Relaxed crystal structures

MgZnO2 (P3m1), relaxed in PBEsol:
{"group": "P3m1", "cell": {"a": 3.265, "c": 5.123}, "sites": [["Zn", "1b", "1/3", "2/3", 0], ["O", "1b", "1/3", "2/3", 0.3858], ["Mg", "1c", "2/3", "1/3", 0.4932], ["O", "1c", "2/3", "1/3", 0.8819]]}
